Relaxed crystal structures

LiTi3N4 (I4/mmm), relaxed in r2SCAN:
{"group": "I4/mmm", "cell": {"a": 4.182, "c": 8.367}, "sites": [["Li", "2a", 0, 0, 0], ["Ti", "2b", 0, 0, 0.5], ["Ti", "4d", 0, 0.5, 0.25], ["N", "4c", 0, 0.5, 0], ["N", "4e", 0, 0, 0.2574]]}
